Relaxed point defects in CsZn3CdGa3Al2Te3Se9 (P1)

Each is one defect in a periodic cell, named by the atoms that it adds and removes. Nearby atoms may have rearranged, and its site needn't be the most stable one. Unless it was free, the lattice is the bulk crystal's, which may come from another functional.

One interstitial Zn atom (Al6Cd3Cs3Ga9Se27Te9Zn10, charge +2), loosely relaxed in r2SCAN+rVV10:
67
Lattice="-5.3335 4.8033 7.7774 -6.2726 3.6763 -7.8672 -8.8351 -12.2209 7.871" pbc="T T T"
Al -7.231 0.548 -4.376
Zn -9.096 5.383 -2.944
Se -6.389 1.801 -2.497
Se -9.704 3.309 -1.842
Ga -4.598 0.481 -1.582
Te -10.547 -3.133 -1.352
Te -5.711 -1.59 -0.573
Ga -11.589 3.786 -0.463
Ga -8.798 -4.622 -0.252
Cs -8.996 0.042 0.037
Te -12.41 1.533 0.53
Cd -12.534 -3.029 0.557
Te -3.516 1.576 0.566
Se -13.538 -5.413 1.227
Se -7.341 3.114 1.206
Zn -9.286 6.835 1.428
Se -7.928 -3.47 1.799
Se -10.676 4.901 1.791
Ga -11.626 -6.356 2.305
Ga -14.374 2.031 2.288
Ga -5.482 2.01 2.309
Se -11.401 -1.697 2.503
Se -2.482 -1.64 2.515
Se -15.096 -0.184 2.828
Al -15.162 -4.873 2.937
Al -6.255 -4.867 2.947
Se -6.224 -0.184 2.856
Al -8.916 3.538 2.966
Se -12.34 -8.582 3.167
Se -16.027 -7.035 3.432
Al -9.77 -3.158 3.384
Se -9.832 1.436 3.44
Se -7.106 -7.019 3.464
Zn -4.445 -1.388 4.018
Zn -13.306 -1.331 4.034
Se -13.396 3.242 4.139
Se -4.532 3.291 4.138
Se -10.687 -5.239 4.198
Zn -7.97 0.227 4.506
Zn -16.849 0.27 4.451
Zn -14.324 -8.233 4.689
Se -14.204 -3.595 4.737
Se -8.035 4.918 4.711
Se -5.288 -3.611 4.756
Zn -8.82 -6.656 5.127
Zn -11.571 1.793 5.103
Se -17.911 -1.898 5.253
Se -8.987 -1.902 5.298
Se -12.323 -0.362 6.046
Se -9.578 -8.806 6.131
Ga -7.192 -3.218 6.198
Ga -16.066 -3.077 6.172
Te -6.981 1.735 6.427
Te -13.126 -6.777 6.487
Te -17.071 -5.385 7.02
Te -8.328 -5.273 7.249
Cs -8.972 -12.009 7.641
Ga -11.43 -8.344 7.589
Cs -11.563 -3.571 7.825
Cd -15.037 -6.83 8.449
Te -15.025 -2.167 8.395
Cd -8.96 1.787 8.37
Se -9.941 -0.557 9.035
Se -10.549 -7.162 9.63
Se -14.016 -5.386 10.355
Al -12.376 -6.878 11.212
Zn -15.82 -5.132 11.981

One interstitial Zn atom (Al6Cd3Cs3Ga9Se27Te9Zn10, charge +1, atomic moments summing to 0.5 μB), loosely relaxed in r2SCAN+rVV10:
67
Lattice="-5.3335 4.8033 7.7774 -6.2726 3.6763 -7.8672 -8.8351 -12.2209 7.871" pbc="T T T"
Al -7.236 0.525 -4.404
Zn -9.046 5.417 -2.913
Se -6.379 1.788 -2.53
Se -9.719 3.33 -1.832
Ga -4.592 0.473 -1.595
Te -10.551 -3.123 -1.356
Te -5.729 -1.592 -0.587
Ga -11.595 3.821 -0.427
Ga -8.807 -4.629 -0.265
Cs -9.018 0.057 0.026
Cd -12.541 -3 0.549
Te -12.428 1.539 0.513
Te -3.499 1.551 0.559
Se -13.527 -5.381 1.218
Se -7.317 3.031 1.158
Zn -8.724 6.46 1.69
Se -7.938 -3.464 1.787
Se -10.739 4.924 1.751
Ga -11.634 -6.364 2.307
Ga -14.38 2.037 2.279
Ga -5.469 1.986 2.298
Se -11.396 -1.673 2.491
Se -2.515 -1.655 2.534
Se -15.115 -0.173 2.815
Al -15.158 -4.875 2.929
Al -6.271 -4.857 2.948
Se -6.225 -0.199 2.872
Al -8.903 3.634 2.875
Se -12.343 -8.556 3.14
Se -16.012 -7.04 3.424
Al -9.778 -3.149 3.377
Se -9.806 1.506 3.421
Se -7.113 -7.007 3.47
Zn -4.457 -1.391 4.05
Zn -13.32 -1.322 4.006
Se -13.427 3.236 4.144
Se -4.531 3.277 4.122
Se -10.696 -5.222 4.191
Zn -16.859 0.268 4.454
Zn -7.984 0.259 4.497
Zn -14.288 -8.24 4.667
Se -14.186 -3.584 4.712
Se -8.018 4.903 4.733
Se -5.312 -3.617 4.769
Zn -8.858 -6.686 5.118
Zn -11.563 1.811 5.064
Se -17.906 -1.88 5.242
Se -9.005 -1.884 5.286
Se -12.333 -0.343 6.017
Ga -16.066 -3.092 6.138
Se -9.587 -8.824 6.153
Ga -7.226 -3.211 6.196
Te -6.998 1.746 6.423
Te -13.199 -6.791 6.543
Te -17.16 -5.288 6.987
Te -8.349 -5.28 7.228
Ga -11.453 -8.348 7.59
Cs -8.878 -12.088 7.822
Cs -11.595 -3.572 7.827
Te -15.037 -2.157 8.376
Cd -8.976 1.8 8.362
Cd -15.163 -6.794 8.499
Se -9.958 -0.551 9.037
Se -10.558 -7.175 9.635
Se -13.984 -5.36 10.367
Al -12.385 -6.877 11.218
Zn -15.837 -5.117 11.973

One interstitial Ga atom (Al6Cd3Cs3Ga10Se27Te9Zn9, charge +3), loosely relaxed in r2SCAN+rVV10:
67
Lattice="-5.3335 4.8033 7.7774 -6.2726 3.6763 -7.8672 -8.8351 -12.2209 7.871" pbc="T T T"
Cs -6.284 3.678 -7.82
Al -7.06 0.499 -4.433
Zn -8.861 5.422 -2.774
Se -6.274 1.747 -2.524
Se -9.607 3.28 -1.791
Ga -4.504 0.396 -1.632
Te -10.507 -3.205 -1.181
Te -5.642 -1.652 -0.571
Ga -11.416 3.824 -0.313
Cs -8.852 0.089 -0.048
Te -3.451 1.444 0.569
Te -12.328 1.469 0.562
Ga -12.286 -3.201 0.657
Se -13.375 -5.313 1.248
Se -7.246 3.055 1.204
Se -7.823 -3.54 1.802
Se -10.56 4.952 1.754
Ga -5.419 1.952 2.325
Ga -14.23 2.163 2.259
Ga -11.564 -6.575 2.383
Se -11.38 -1.87 2.449
Se -2.413 -1.728 2.531
Se -12.371 -8.75 2.864
Se -6.136 -0.266 2.868
Al -8.901 3.533 2.888
Al -15.073 -5.033 3.006
Al -6.154 -4.924 2.984
Se -14.917 0.019 3.295
Se -15.924 -7.161 3.441
Al -9.641 -3.306 3.381
Se -9.754 1.367 3.401
Se -7.038 -7.088 3.463
Zn -4.308 -1.356 4.061
Se -10.622 -5.325 4.236
Zn -13.126 -1.479 4.187
Se -13.322 3.232 4.183
Se -4.469 3.152 4.2
Zn -14.092 -8.362 4.55
Zn -7.876 0.208 4.493
Se -14.186 -3.649 4.741
Zn -17.004 0.19 4.674
Se -7.942 4.809 4.69
Se -5.183 -3.646 4.77
Zn -8.915 -6.944 4.992
Zn -11.438 1.807 5.067
Se -17.869 -2.006 5.329
Se -8.941 -2.003 5.29
Se -9.59 -8.997 6.06
Se -12.182 -0.362 6.091
Ga -16.085 -3.323 6.247
Ga -7.043 -3.145 6.194
Te -13.122 -6.853 6.469
Te -6.922 1.607 6.466
Te -7.88 -5.551 7.103
Te -17.179 -5.408 7.226
Ga -11.502 -8.54 7.408
Cs -11.579 -3.601 7.58
Ga -14.017 0.034 7.587
Cd -15.098 -6.826 8.414
Te -14.976 -2.243 8.403
Cd -8.895 1.745 8.377
Se -9.89 -0.652 9.034
Cd -9.197 -5.409 9.47
Se -10.639 -7.498 9.715
Se -13.953 -5.449 10.337
Al -12.476 -6.965 11.337
Zn -15.934 -5.196 11.807

One interstitial Ga atom (Al6Cd3Cs3Ga10Se27Te9Zn9, charge +1), relaxed in r2SCAN+rVV10:
67
Lattice="-5.3335 4.8033 7.7774 -6.2726 3.6763 -7.8672 -8.8351 -12.2209 7.871" pbc="T T T"
Al -7.184 0.415 -4.539
Zn -9.009 5.584 -2.813
Se -6.216 1.677 -2.711
Se -9.894 3.36 -1.934
Ga -4.51 0.397 -1.584
Ga -7.287 3.822 -1.394
Te -10.513 -3.136 -1.334
Te -5.733 -1.615 -0.591
Ga -8.785 -4.665 -0.254
Ga -11.618 3.813 -0.29
Cs -8.978 0.092 0.019
Te -12.43 1.491 0.54
Cd -12.513 -3.048 0.571
Te -3.503 1.549 0.574
Se -13.491 -5.415 1.253
Se -7.267 3.201 1.347
Se -10.643 4.989 1.691
Se -7.917 -3.505 1.808
Ga -14.393 1.956 2.298
Ga -11.614 -6.477 2.353
Ga -5.413 1.994 2.357
Se -11.38 -1.715 2.519
Se -2.488 -1.703 2.515
Se -6.253 -0.181 2.828
Se -12.356 -8.698 2.889
Al -15.118 -4.895 2.95
Se -15.118 -0.245 2.86
Al -6.261 -4.911 2.962
Al -9.017 3.623 2.955
Al -9.764 -3.201 3.391
Se -9.831 1.463 3.428
Se -7.087 -7.053 3.513
Se -16.002 -7.044 3.475
Zn -4.494 -1.462 3.929
Zn -13.302 -1.379 4.047
Se -13.424 3.2 4.122
Se -10.666 -5.277 4.207
Se -4.521 3.314 4.171
Zn -14.058 -8.211 4.512
Zn -16.846 0.214 4.516
Zn -7.979 0.235 4.511
Se -7.972 4.887 4.71
Se -14.17 -3.634 4.755
Se -5.297 -3.641 4.764
Zn -11.593 1.766 5.071
Zn -8.839 -6.729 5.157
Se -17.866 -1.942 5.316
Se -8.981 -1.918 5.292
Se -12.304 -0.382 6.039
Se -9.603 -8.881 6.142
Ga -16.058 -3.23 6.21
Ga -7.208 -3.244 6.209
Te -6.997 1.706 6.442
Te -13.089 -6.788 6.532
Te -17.22 -5.307 7.237
Te -8.325 -5.311 7.259
Ga -11.399 -8.352 7.632
Cs -8.878 -12.129 7.936
Cs -11.559 -3.594 7.85
Te -15.001 -2.17 8.389
Cd -8.989 1.752 8.354
Cd -15.059 -6.574 8.531
Se -9.95 -0.602 9.047
Se -10.529 -7.184 9.674
Se -13.959 -5.311 10.462
Al -12.359 -6.857 11.261
Zn -15.954 -5.054 11.937

One interstitial Ga atom (Al6Cd3Cs3Ga10Se27Te9Zn9, charge +2, atomic moments summing to 0.7 μB), loosely relaxed in r2SCAN+rVV10:
67
Lattice="-5.3335 4.8033 7.7774 -6.2726 3.6763 -7.8672 -8.8351 -12.2209 7.871" pbc="T T T"
Al -7.221 0.431 -4.501
Zn -9.03 5.613 -2.883
Se -6.245 1.751 -2.654
Se -9.83 3.403 -1.906
Ga -4.506 0.416 -1.562
Ga -7.338 3.793 -1.352
Te -10.526 -3.149 -1.332
Te -5.716 -1.607 -0.587
Ga -8.784 -4.663 -0.254
Ga -11.602 3.831 -0.216
Cs -9.008 0.002 0.094
Cd -12.512 -3.04 0.576
Te -12.403 1.489 0.553
Te -3.455 1.54 0.578
Se -13.493 -5.41 1.245
Se -7.292 3.159 1.288
Se -10.644 5.031 1.747
Se -7.925 -3.512 1.821
Ga -11.608 -6.457 2.341
Ga -14.385 1.965 2.307
Ga -5.39 1.97 2.319
Se -11.385 -1.722 2.533
Se -2.484 -1.683 2.516
Se -12.335 -8.7 2.839
Al -15.117 -4.883 2.932
Se -15.11 -0.238 2.857
Se -6.229 -0.185 2.86
Al -6.25 -4.902 2.969
Al -9.036 3.62 2.955
Al -9.775 -3.211 3.406
Se -9.815 1.459 3.442
Se -16.012 -7.045 3.452
Se -7.076 -7.047 3.511
Zn -4.466 -1.49 3.932
Zn -13.305 -1.372 4.054
Se -4.555 3.332 4.131
Se -10.696 -5.285 4.23
Se -13.424 3.207 4.151
Zn -14.072 -8.253 4.404
Zn -16.842 0.211 4.512
Zn -7.972 0.223 4.533
Se -14.166 -3.643 4.748
Se -7.99 4.901 4.696
Se -5.277 -3.642 4.785
Zn -8.827 -6.696 5.143
Zn -11.588 1.76 5.082
Se -17.868 -1.957 5.313
Se -8.98 -1.918 5.3
Se -12.299 -0.382 6.047
Se -9.607 -8.855 6.117
Ga -16.044 -3.228 6.202
Ga -7.199 -3.233 6.214
Te -6.954 1.705 6.447
Te -13.226 -6.895 6.514
Te -17.209 -5.356 7.196
Te -8.311 -5.299 7.258
Ga -11.397 -8.352 7.613
Cs -11.573 -3.609 7.83
Cs -8.852 -12.116 7.886
Cd -8.969 1.749 8.346
Te -14.995 -2.176 8.386
Cd -15.108 -6.586 8.603
Se -9.937 -0.592 9.054
Se -10.537 -7.173 9.646
Se -13.948 -5.288 10.442
Al -12.352 -6.845 11.243
Zn -15.951 -5.043 11.924

One interstitial Al atom (Al7Cd3Cs3Ga9Se27Te9Zn9, charge +3), relaxed in r2SCAN+rVV10:
67
Lattice="-5.3335 4.8033 7.7774 -6.2726 3.6763 -7.8672 -8.8351 -12.2209 7.871" pbc="T T T"
Al -7.155 0.438 -4.451
Zn -9.019 5.445 -2.71
Se -6.384 1.69 -2.495
Se -9.669 3.294 -1.774
Ga -4.59 0.398 -1.578
Te -10.532 -3.162 -1.379
Te -5.698 -1.66 -0.551
Ga -8.784 -4.651 -0.288
Ga -11.498 3.797 -0.3
Cs -8.959 0.028 -0.011
Cs -0.135 -0.01 0.1
Cd -12.519 -3.058 0.507
Te -3.532 1.429 0.646
Te -12.382 1.488 0.557
Se -13.62 -5.42 1.129
Se -7.314 3.057 1.227
Se -7.906 -3.529 1.803
Se -10.614 4.979 1.765
Ga -11.663 -6.418 2.024
Ga -14.332 1.98 2.304
Ga -5.501 1.965 2.412
Se -11.423 -1.76 2.496
Se -2.469 -1.709 2.582
Se -15.071 -0.254 2.799
Al -6.171 -4.887 2.936
Se -6.213 -0.244 2.9
Al -9.005 3.52 2.903
Al -15.135 -4.926 2.962
Se -12.343 -8.586 3.109
Al -9.673 -3.024 3.365
Se -9.814 1.384 3.445
Se -16.071 -7.037 3.494
Se -10.653 -5.331 4.002
Zn -13.311 -1.36 4.062
Zn -4.403 -1.377 4.096
Se -13.391 3.189 4.16
Se -4.522 3.253 4.202
Zn -16.786 0.161 4.455
Zn -7.938 0.237 4.549
Zn -14.442 -8.37 4.635
Se -14.15 -3.668 4.732
Se -8.016 4.781 4.742
Se -5.282 -3.634 4.775
Al -11.476 -7.369 4.975
Zn -8.521 -6.56 5.066
Zn -11.551 1.767 5.089
Se -17.889 -1.938 5.286
Se -8.99 -1.911 5.345
Se -9.816 -8.711 6.043
Se -12.296 -0.394 6.045
Ga -16.078 -3.268 6.133
Ga -7.157 -3.201 6.227
Te -6.94 1.656 6.481
Te -13.32 -6.903 6.686
Te -17.284 -5.266 7.227
Te -8.357 -5.287 7.237
Cs -11.548 -3.567 7.782
Ga -11.548 -8.454 7.894
Te -14.995 -2.21 8.297
Cd -8.915 1.772 8.396
Cd -15.503 -6.689 8.716
Se -9.887 -0.598 9.027
Se -10.537 -7.163 9.699
Se -13.966 -5.392 10.351
Se -12.33 -2.283 11.158
Al -12.393 -6.93 11.292
Zn -15.85 -5.391 11.852

One interstitial Al atom (Al7Cd3Cs3Ga9Se27Te9Zn9, charge +2, atomic moments summing to 0.7 μB), loosely relaxed in r2SCAN+rVV10:
67
Lattice="-5.3335 4.8033 7.7774 -6.2726 3.6763 -7.8672 -8.8351 -12.2209 7.871" pbc="T T T"
Al -7.166 0.427 -4.458
Zn -9.018 5.496 -2.706
Se -6.423 1.69 -2.521
Se -9.665 3.319 -1.78
Ga -4.596 0.469 -1.555
Te -10.513 -3.158 -1.371
Te -5.711 -1.635 -0.575
Ga -8.78 -4.663 -0.269
Ga -11.498 3.798 -0.308
Cs -8.962 0.026 0.005
Cs -0.167 0.053 0.014
Cd -12.506 -3.063 0.528
Te -12.376 1.48 0.548
Te -3.543 1.465 0.643
Se -13.638 -5.387 1.206
Se -7.337 3.024 1.249
Se -7.9 -3.53 1.813
Se -10.626 4.961 1.766
Ga -11.696 -6.449 2.039
Ga -14.335 1.979 2.297
Ga -5.473 1.964 2.393
Se -11.406 -1.766 2.52
Se -2.467 -1.712 2.566
Se -15.057 -0.252 2.802
Al -6.153 -4.889 2.928
Se -6.214 -0.242 2.912
Al -9.008 3.521 2.922
Se -12.379 -8.611 3.046
Al -15.141 -4.891 3.069
Se -16.146 -7.014 3.423
Al -9.686 -3.084 3.387
Se -9.82 1.378 3.456
Se -10.644 -5.362 4.003
Zn -13.31 -1.364 4.072
Zn -4.391 -1.365 4.089
Se -13.399 3.18 4.153
Se -4.544 3.267 4.219
Zn -16.781 0.151 4.463
Zn -14.528 -8.37 4.56
Zn -7.943 0.213 4.554
Se -8.038 4.817 4.731
Se -14.115 -3.634 4.827
Se -5.263 -3.636 4.771
Al -11.497 -7.437 4.959
Zn -8.511 -6.677 5.049
Zn -11.561 1.754 5.097
Se -17.915 -1.889 5.379
Se -8.987 -1.943 5.356
Se -9.765 -8.748 5.893
Se -12.286 -0.405 6.066
Ga -16.085 -3.243 6.174
Ga -7.149 -3.232 6.225
Te -13.453 -6.884 6.49
Te -6.95 1.655 6.478
Te -8.338 -5.332 7.196
Te -17.278 -5.268 7.261
Cs -11.559 -3.655 7.805
Ga -11.505 -8.285 7.953
Te -14.995 -2.21 8.34
Cd -8.937 1.792 8.382
Cd -15.411 -6.77 8.625
Se -9.88 -0.596 9.005
Se -10.438 -7.038 9.927
Se -13.913 -5.449 10.287
Se -12.292 -2.283 11.136
Al -12.358 -6.911 11.363
Zn -15.811 -5.399 11.763

Se in place of one Cs atom (Al6Cd3Cs2Ga9Se28Te9Zn9, charge +1), loosely relaxed in r2SCAN+rVV10:
66
Lattice="-5.3335 4.8033 7.7774 -6.2726 3.6763 -7.8672 -8.8351 -12.2209 7.871" pbc="T T T"
Al -7.143 0.475 -4.466
Zn -8.968 5.508 -2.832
Se -6.419 1.773 -2.553
Se -9.778 3.358 -1.922
Ga -4.546 0.611 -1.667
Te -10.457 -3.056 -1.288
Te -5.562 -1.635 -0.634
Ga -11.549 3.761 -0.338
Ga -8.844 -4.702 -0.219
Te -12.274 1.419 0.54
Cd -12.483 -3.025 0.59
Te -3.546 1.563 0.578
Se -7.246 -0.312 0.758
Se -13.5 -5.389 1.247
Se -7.432 3.137 1.182
Se -10.677 5.004 1.694
Se -7.905 -3.625 1.844
Ga -14.302 1.886 2.235
Ga -5.489 2.241 2.255
Ga -11.673 -6.512 2.369
Se -2.487 -1.704 2.493
Se -11.352 -1.725 2.56
Se -12.437 -8.722 2.892
Al -15.158 -4.912 2.925
Se -15.085 -0.265 2.89
Se -6.21 -0.072 2.912
Al -9.018 3.658 2.908
Al -6.27 -5.022 2.966
Se -16.027 -7.064 3.431
Al -9.767 -3.258 3.395
Se -7.08 -7.149 3.537
Se -9.908 1.544 3.547
Zn -4.319 -1.626 4.089
Zn -13.293 -1.463 4.052
Se -13.5 3.246 4.091
Se -10.693 -5.315 4.219
Se -4.527 3.322 4.158
Zn -14.186 -8.294 4.529
Zn -16.782 0.244 4.584
Zn -8.178 0.182 4.57
Se -8.011 4.922 4.689
Se -14.218 -3.677 4.758
Se -5.31 -3.727 4.757
Zn -11.853 1.704 5.007
Zn -8.843 -6.742 5.152
Se -8.983 -1.993 5.32
Se -17.878 -1.917 5.279
Se -9.64 -8.888 6.113
Se -12.343 -0.402 6.07
Ga -16.125 -3.27 6.195
Ga -7.168 -3.272 6.252
Te -7.003 1.648 6.405
Te -13.224 -6.867 6.497
Te -17.288 -5.347 7.182
Te -8.327 -5.326 7.265
Ga -11.443 -8.33 7.589
Cs -8.902 -12.092 7.878
Cs -11.628 -3.712 7.867
Cd -15.216 -6.726 8.41
Te -15.065 -2.212 8.382
Cd -8.856 1.549 8.464
Se -9.948 -0.721 9.033
Se -10.569 -7.188 9.646
Se -14.056 -5.398 10.341
Al -12.405 -6.831 11.232
Zn -15.965 -5.031 11.871

Se in place of one Cs atom (Al6Cd3Cs2Ga9Se28Te9Zn9, charge -1), relaxed in r2SCAN+rVV10:
66
Lattice="-5.3335 4.8033 7.7774 -6.2726 3.6763 -7.8672 -8.8351 -12.2209 7.871" pbc="T T T"
Al -7.169 0.485 -4.378
Zn -8.964 5.46 -2.737
Se -6.348 1.846 -2.547
Ga -4.551 0.564 -1.659
Se -9.692 3.341 -1.709
Te -10.53 -3.075 -1.341
Te -5.719 -1.58 -0.701
Ga -11.557 3.819 -0.275
Ga -8.805 -4.592 -0.244
Se -7.901 -0.522 -0.222
Te -12.294 1.437 0.538
Cd -12.501 -3.039 0.575
Te -3.524 1.522 0.578
Se -7.362 3.039 1.189
Se -13.511 -5.405 1.259
Se -7.877 -3.539 1.84
Se -10.679 4.99 1.779
Ga -14.291 1.943 2.247
Ga -5.522 1.967 2.33
Ga -11.64 -6.487 2.36
Se -11.386 -1.731 2.548
Se -2.494 -1.674 2.618
Se -12.376 -8.695 2.9
Al -15.158 -4.918 2.95
Se -15.105 -0.236 2.871
Se -6.157 -0.247 2.948
Al -8.98 3.581 2.883
Al -6.257 -4.951 2.999
Al -9.739 -3.198 3.391
Se -9.818 1.432 3.41
Se -16.008 -7.055 3.493
Se -7.094 -7.099 3.534
Zn -13.313 -1.412 4.052
Se -13.468 3.203 4.129
Se -10.669 -5.276 4.202
Zn -4.406 -1.363 4.198
Se -4.519 3.217 4.162
Zn -14.127 -8.285 4.537
Zn -7.984 0.198 4.496
Zn -16.828 0.206 4.567
Se -8.005 4.9 4.668
Se -14.21 -3.651 4.758
Se -5.287 -3.655 4.779
Zn -11.639 1.746 4.97
Zn -8.857 -6.739 5.16
Se -17.895 -1.979 5.271
Se -8.976 -1.949 5.322
Se -12.331 -0.363 6.044
Se -9.634 -8.897 6.118
Ga -16.106 -3.267 6.217
Ga -7.166 -3.254 6.237
Te -13.177 -6.841 6.519
Te -7.082 1.657 6.516
Te -17.229 -5.342 7.242
Te -8.337 -5.315 7.265
Ga -11.457 -8.385 7.603
Cs -8.9 -12.154 7.931
Cs -11.599 -3.634 7.859
Cd -15.189 -6.836 8.442
Te -15.039 -2.131 8.364
Cd -9.012 1.754 8.545
Se -9.946 -0.636 9.061
Se -10.57 -7.217 9.657
Se -14.019 -5.44 10.341
Al -12.423 -6.933 11.244
Zn -15.93 -5.076 11.873

Se in place of one Cs atom (Al6Cd3Cs2Ga9Se28Te9Zn9, charge -3), relaxed in r2SCAN+rVV10:
66
Lattice="-5.3335 4.8033 7.7774 -6.2726 3.6763 -7.8672 -8.8351 -12.2209 7.871" pbc="T T T"
Al -7.181 0.414 -4.422
Zn -9.011 5.523 -2.775
Se -6.361 1.802 -2.578
Se -9.55 3.376 -1.876
Ga -4.651 0.445 -1.604
Te -10.559 -3.063 -1.377
Te -5.856 -1.531 -0.51
Ga -8.865 -4.577 -0.262
Se -9.28 0.219 -0.258
Ga -11.367 3.562 -0.275
Cs -0.111 0.034 0.076
Te -11.532 1.033 0.447
Cd -12.452 -3.004 0.611
Te -3.539 1.535 0.572
Se -7.363 3.032 1.229
Se -13.498 -5.387 1.272
Se -8.024 -3.455 1.809
Ga -14.067 1.993 1.77
Se -10.613 4.911 1.788
Ga -5.511 1.968 2.343
Ga -11.644 -6.484 2.393
Se -2.456 -1.738 2.481
Se -11.453 -1.771 2.686
Se -15.144 -0.171 2.796
Se -12.395 -8.695 2.933
Al -6.33 -4.878 2.871
Se -6.162 -0.232 2.95
Al -15.155 -4.884 2.951
Al -8.97 3.541 2.957
Se -16.02 -7.013 3.479
Se -7.133 -7.046 3.499
Al -9.757 -3.184 3.481
Se -9.789 1.44 3.624
Se -13.463 3.18 4.034
Zn -4.319 -1.406 4.093
Zn -13.462 -1.298 4.056
Se -4.545 3.278 4.151
Se -10.686 -5.287 4.25
Zn -14.183 -8.293 4.546
Zn -16.801 0.264 4.468
Se -5.248 -3.679 4.606
Zn -7.923 0.175 4.59
Se -14.252 -3.618 4.773
Se -8.023 4.865 4.76
Zn -11.679 1.886 5.108
Zn -8.82 -6.707 5.181
Se -17.931 -1.938 5.257
Se -8.861 -1.997 5.394
Se -12.398 -0.335 6.036
Se -9.654 -8.87 6.13
Ga -16.154 -3.235 6.215
Ga -6.931 -3.26 6.285
Te -13.222 -6.834 6.53
Te -6.894 1.473 6.61
Te -17.249 -5.322 7.237
Te -8.268 -5.29 7.27
Ga -11.483 -8.374 7.612
Cs -11.559 -3.596 7.883
Cd -9.086 1.748 8.335
Te -15.07 -2.126 8.369
Cd -15.234 -6.841 8.458
Se -10.101 -0.572 8.981
Se -10.585 -7.195 9.649
Se -14.071 -5.422 10.352
Al -12.437 -6.888 11.236
Zn -15.975 -5.119 11.925

Se in place of one Cd atom (Al6Cd2Cs3Ga9Se28Te9Zn9, charge +2), relaxed in r2SCAN+rVV10:
66
Lattice="-5.3335 4.8033 7.7774 -6.2726 3.6763 -7.8672 -8.8351 -12.2209 7.871" pbc="T T T"
Al -7.174 0.482 -4.406
Zn -8.929 5.49 -2.773
Se -6.371 1.756 -2.517
Se -9.673 3.337 -1.791
Ga -4.574 0.454 -1.599
Te -10.557 -3.081 -1.328
Te -5.714 -1.618 -0.574
Ga -11.489 3.845 -0.309
Ga -8.801 -4.708 -0.193
Cs -0.095 0.036 0.033
Cs -8.904 0.176 -0.017
Te -12.407 1.509 0.531
Se -12.463 -3.077 0.6
Te -3.515 1.518 0.589
Se -7.317 3.122 1.241
Se -13.52 -5.507 1.281
Se -7.908 -3.484 1.786
Se -10.662 4.962 1.784
Ga -14.374 2.01 2.273
Ga -5.467 2.02 2.342
Ga -11.637 -6.586 2.428
Se -11.367 -1.716 2.475
Se -2.486 -1.704 2.555
Se -12.415 -8.766 2.931
Al -6.225 -4.89 2.945
Se -15.137 -0.194 2.856
Se -6.207 -0.199 2.881
Al -8.973 3.581 2.923
Al -15.205 -4.916 2.962
Al -9.715 -3.279 3.387
Se -9.824 1.407 3.439
Se -15.992 -7.082 3.455
Se -7.117 -7.024 3.478
Zn -13.43 -1.412 4.076
Zn -4.389 -1.306 4.071
Se -13.438 3.172 4.166
Se -4.495 3.249 4.18
Se -10.681 -5.29 4.256
Zn -16.946 0.165 4.443
Zn -7.945 0.235 4.522
Zn -14.17 -8.322 4.577
Se -5.269 -3.596 4.732
Se -8.012 4.845 4.732
Se -14.205 -3.658 4.754
Zn -8.893 -6.848 5.098
Zn -11.543 1.795 5.093
Se -9.04 -1.968 5.293
Se -17.903 -1.945 5.284
Se -12.38 -0.365 6.009
Se -9.628 -8.919 6.13
Ga -16.127 -3.277 6.199
Ga -7.125 -3.154 6.174
Te -13.17 -6.852 6.495
Te -6.973 1.657 6.468
Te -8.175 -5.352 7.209
Te -17.239 -5.342 7.229
Ga -11.468 -8.397 7.603
Cs -11.58 -3.704 7.902
Cd -15.155 -6.752 8.42
Te -15.057 -2.19 8.391
Cd -8.957 1.788 8.38
Se -9.95 -0.596 9.015
Se -10.56 -7.197 9.642
Se -14.028 -5.408 10.371
Al -12.419 -6.909 11.229
Zn -15.955 -5.148 11.904

Se in place of one Cd atom (Al6Cd2Cs3Ga9Se28Te9Zn9, charge +1, atomic moments summing to 0.6 μB), relaxed in r2SCAN+rVV10:
66
Lattice="-5.3335 4.8033 7.7774 -6.2726 3.6763 -7.8672 -8.8351 -12.2209 7.871" pbc="T T T"
Al -7.166 0.481 -4.415
Zn -8.958 5.487 -2.731
Se -6.375 1.763 -2.525
Se -9.697 3.327 -1.781
Ga -4.583 0.456 -1.603
Te -10.505 -3.051 -1.336
Te -5.72 -1.621 -0.583
Ga -8.774 -4.688 -0.256
Ga -11.52 3.814 -0.298
Cs -0.112 0.004 0.049
Cs -8.899 0.181 -0.016
Te -12.418 1.492 0.539
Te -3.541 1.533 0.585
Se -12.052 -3.316 0.809
Se -13.615 -5.562 1.224
Se -7.313 3.142 1.237
Se -7.906 -3.496 1.775
Se -10.661 4.967 1.77
Ga -14.369 2.002 2.275
Ga -11.72 -6.565 2.368
Ga -5.472 2.04 2.357
Se -11.297 -1.649 2.482
Se -2.499 -1.717 2.559
Se -12.424 -8.772 2.929
Al -15.214 -4.947 2.921
Se -15.146 -0.189 2.878
Se -6.202 -0.185 2.874
Al -8.967 3.598 2.921
Al -6.239 -4.897 2.954
Al -9.709 -3.243 3.39
Se -9.801 1.429 3.441
Se -16.051 -7.084 3.488
Se -7.125 -7.029 3.492
Zn -13.402 -1.399 4.05
Zn -4.41 -1.328 4.081
Se -10.715 -5.271 4.179
Se -13.419 3.181 4.151
Se -4.506 3.265 4.196
Zn -14.19 -8.306 4.549
Zn -16.944 0.189 4.483
Zn -7.942 0.216 4.526
Se -14.206 -3.655 4.699
Se -5.295 -3.598 4.743
Se -8.015 4.858 4.734
Zn -8.9 -6.751 5.137
Zn -11.545 1.779 5.082
Se -17.904 -1.95 5.281
Se -8.997 -1.956 5.301
Se -12.323 -0.399 5.992
Se -9.639 -8.889 6.111
Ga -16.103 -3.261 6.177
Ga -7.18 -3.25 6.213
Te -13.181 -6.859 6.485
Te -6.981 1.652 6.473
Te -17.247 -5.306 7.236
Te -8.205 -5.389 7.265
Ga -11.466 -8.39 7.594
Cs -11.578 -3.689 7.866
Cd -15.158 -6.725 8.412
Te -15.069 -2.158 8.365
Cd -8.971 1.773 8.382
Se -9.953 -0.604 9.028
Se -10.583 -7.2 9.641
Se -14.04 -5.399 10.371
Al -12.43 -6.897 11.228
Zn -15.969 -5.119 11.908
